Relaxed structures: Fm-3m Al(111) on Pm-3m CuAu3(111)

4 cells of Al(111) on 1 of CuAu3(111), with [01-1] along [10-1]; the film is strained by +0.5% and +0.5% in the plane and −0.2% along its normal. The learned potential PET-MAD placed the film on the substrate, for up to three pairs of terminations. DFT then relaxed up to 6 Å on each side of the interface, with the rest of the substrate held and the rest of the film rigid, and the same atoms of each slab alone.

The interface (Al24Au15Cu5), relaxed in r2SCAN+rVV10:
44
Lattice="5.6551 0 0 -2.8276 4.8975 0 0 0 35.84" pbc="T T F"
Au 1.398 0.812 6.507
Au 4.26 0.805 6.507
Au 2.833 3.287 6.507
Cu 0.002 3.27 6.685
Au 2.827 0.01 8.887
Cu 5.649 0.004 8.859
Au 1.422 2.447 8.885
Au 4.235 2.446 8.886
Au 0 1.633 11.185
Cu 2.827 1.633 11.185
Au -1.414 4.081 11.185
Au 1.414 4.081 11.185
Au 1.411 0.819 13.485
Au 4.233 0.817 13.485
Cu -0.005 3.266 13.467
Au 2.825 3.262 13.485
Cu 5.644 0.001 15.802
Au -1.411 2.453 15.834
Au 1.398 2.455 15.835
Au -0.01 4.886 15.834
Al 1.372 0.801 17.913
Al 4.255 0.802 17.912
Al -0.011 3.266 17.941
Al 2.815 3.3 17.913
Al -0.013 1.635 20.198
Al 2.813 1.635 20.167
Al -1.424 4.081 20.196
Al 1.4 4.082 20.198
Al 2.802 0.009 22.497
Al 5.629 0.009 22.497
Al 1.388 2.457 22.497
Al 4.216 2.457 22.497
Al 1.388 0.825 24.788
Al 4.216 0.825 24.788
Al -0.026 3.274 24.788
Al 2.802 3.274 24.788
Al -0.022 1.641 27.075
Al 2.806 1.641 27.075
Al -1.435 4.089 27.075
Al 1.392 4.089 27.075
Al 2.808 0.003 29.386
Al 5.636 0.003 29.386
Al 1.394 2.451 29.386
Al 4.222 2.451 29.386

The strained slab of Fm-3m Al(111) alone (Al24), relaxed in r2SCAN+rVV10:
24
Lattice="5.6551 0 0 -2.8276 4.8975 0 0 0 25.6" pbc="T T F"
Al 1.401 0.81 7.057
Al 4.228 0.81 7.057
Al -0.013 3.259 7.057
Al 2.814 3.259 7.057
Al -0.01 1.632 9.368
Al 2.818 1.632 9.368
Al -1.424 4.081 9.368
Al 1.404 4.081 9.368
Al 2.817 0.003 11.654
Al 5.644 0.003 11.654
Al 1.403 2.452 11.654
Al 4.23 2.452 11.654
Al 1.403 0.819 13.945
Al 4.23 0.819 13.945
Al -0.011 3.268 13.945
Al 2.816 3.268 13.945
Al -0.007 1.635 16.232
Al 2.821 1.635 16.232
Al -1.421 4.083 16.232
Al 1.407 4.083 16.232
Al 1.409 2.446 18.543
Al 4.237 2.446 18.543
Al -0.004 4.894 18.543
Al 2.823 4.894 18.543
